Relaxed crystal structures

UCo2 (Fd-3m), relaxed in PBEsol:
{"group": "Fd-3m", "origin": 2, "cell": {"a": 6.814}, "sites": [["U", "8a", 0.125, 0.125, 0.125], ["Co", "16d", 0.5, 0.5, 0.5]]}

TaCoB (P-62m), relaxed in r2SCAN:
{"group": "P-62m", "cell": {"a": 5.938, "c": 3.205}, "sites": [["Ta", "3f", 0.411, 0, 0], ["Co", "3g", 0.7562, 0, 0.5], ["B", "1a", 0, 0, 0], ["B", "2d", "1/3", "2/3", 0.5]]}
